Relaxed structures from a DFT study of the aqueous cleavage of the Si-O bond of SiF2-O in the ring SiF2O(SiH2O)2 (a cluster model of strained SiO2) by H3PO4; 3 further explicit waters

They can include metastable forms and fragments. Learned potentials proposed many of the starting structures.

The reactants' complex (2 F, 13 H, 10 O, 1 P and 3 Si atoms, singlet), relaxed in B3LYP-D4 in a continuum of water:
29
pbc="F F F"
F 1.25 2.688 -3.452
Si 0.959 2.095 -1.998
F 1.685 0.684 -2.04
O 1.582 3.096 -0.905
Si 0.885 3.879 0.394
O -0.735 3.615 0.26
Si -1.664 2.627 -0.672
O -0.643 1.956 -1.823
O 1.386 -1.447 0.414
P 0.187 -0.559 0.937
O -0.004 -0.827 2.471
O -1.126 -1.147 0.296
O 0.458 0.868 0.665
O 0.965 -4.068 0.681
O -0.248 -3.337 3.071
O -1.476 -0.839 -2.268
H 1.146 5.32 0.233
H 1.427 3.362 1.657
H -2.649 3.449 -1.397
H -2.307 1.566 0.11
H 1.251 -2.437 0.478
H -0.138 -1.801 2.74
H -1.172 -3.629 3.111
H -1.22 -1.051 -0.708
H 1.758 -4.626 0.733
H 0.122 -3.745 2.254
H 0.417 -4.463 -0.016
H -0.842 -1.331 -2.814
H -1.257 0.1 -2.411

The products' complex (2 F, 13 H, 10 O, 1 P and 3 Si atoms, singlet), relaxed in B3LYP-D4 in a continuum of water:
29
pbc="F F F"
F -1.721 1.927 -2.475
Si -0.57 0.903 -2.088
F 0.407 0.857 -3.341
O -1.158 -0.54 -1.814
Si -1.918 -1.89 -1.246
O -2.438 -1.606 0.271
Si -2.607 -0.54 1.512
O -1.205 -0.426 2.366
O 1 -0.098 0.906
P 1.267 1.254 0.336
O 2.664 1.45 -0.302
O 1.12 2.435 1.321
O 0.213 1.549 -0.833
O -0.491 2.124 3.254
O 2.042 -2.207 -0.573
O 3.27 -0.298 -2.016
H -3.067 -2.168 -2.124
H -0.93 -2.983 -1.232
H -3.64 -1.041 2.436
H -2.966 0.774 0.931
H 1.576 -1.553 -0.004
H 2.933 0.756 -1.039
H -0.83 1.208 3.129
H -0.038 2.121 4.112
H -0.358 -0.359 1.844
H 0.468 2.315 2.123
H 1.342 -2.742 -0.978
H 2.817 -0.129 -2.857
H 2.819 -1.092 -1.619

An intermediate (2 F, 13 H, 10 O, 1 P and 3 Si atoms, singlet), relaxed in B3LYP-D4 in a continuum of water:
29
pbc="F F F"
F 1.691 -1.438 -2.594
Si 0.739 -0.866 -1.393
F -0.094 0.037 -2.596
O -0.662 -1.651 -1.002
Si -1.254 -2.688 0.119
O 0.034 -3.418 0.848
Si 1.64 -3.091 0.611
O 1.738 -1.684 -0.209
O 0.434 0.334 1.779
P 1.432 1.058 0.803
O 2.839 0.443 1.145
O 1.435 2.539 0.932
O 1.059 0.631 -0.65
O -0.9 2.611 -2.303
O -2.039 1.27 1.425
O -0.937 3.301 0.12
H -2.037 -1.947 1.128
H -2.079 -3.709 -0.556
H 2.238 -4.209 -0.152
H 2.301 -2.936 1.923
H -2.586 0.67 0.89
H 2.894 -0.47 0.778
H -0.519 0.638 1.703
H -0.948 3.025 -0.893
H -0.621 1.671 -2.393
H -1.769 2.67 -2.732
H -2.559 1.457 2.224
H -1.482 2.611 0.607
H 0.012 3.144 0.443

An intermediate (2 F, 13 H, 10 O, 1 P and 3 Si atoms, singlet), relaxed in B3LYP-D4 in a continuum of water:
29
pbc="F F F"
F 1.818 -1.594 -0.878
Si 0.586 -1.305 0.212
F 1.053 -2.514 1.166
O -0.603 -1.514 -0.867
Si -2.199 -1.407 -1.234
O -2.994 -1.332 0.209
Si -2.43 -1.369 1.746
O -0.798 -0.982 1.63
O -0.428 1.886 -0.377
P 0.845 1.734 0.515
O 2.081 2.332 -0.246
O 0.67 2.35 1.849
O 1.154 0.193 0.606
O 0.048 0.358 3.591
O 0.032 1.537 -2.873
O 2.608 0.714 -2.272
H -2.6 -2.624 -1.959
H -2.456 -0.18 -2.006
H -3.078 -0.339 2.574
H -2.583 -2.727 2.301
H -0.507 0.846 -3.288
H 2.379 1.785 -1.039
H 0.842 -0.01 4.01
H 0.347 1.171 3.111
H -0.407 -0.48 2.461
H 0.951 1.182 -2.853
H -0.297 1.735 -1.388
H 2.546 -0.187 -1.899
H 3.42 0.741 -2.801

A reactant or product on its own (2 F, 7 H, 7 O, 1 P and 3 Si atoms, singlet), relaxed in B3LYP-D4 in a continuum of water:
20
pbc="F F F"
O -0.218 2.152 -1.47
P -0.121 0.81 -2.25
O 1.183 0.136 -1.657
O -0.174 0.964 -3.708
O -1.318 -0.099 -1.725
Si -1.857 -1.101 -0.574
F -2.715 -2.221 -1.298
F -2.876 -0.295 0.341
O -0.712 -1.762 0.298
Si 0.685 -1.944 1.162
O 1.05 -0.529 1.881
Si 1.171 1.101 1.936
O -0.098 1.799 1.115
H 1.477 -0.681 -2.098
H -0.18 2.084 -0.463
H 1.752 -2.337 0.225
H 0.428 -2.953 2.201
H 1.133 1.51 3.352
H 2.375 1.547 1.217
H -0.983 1.818 1.515
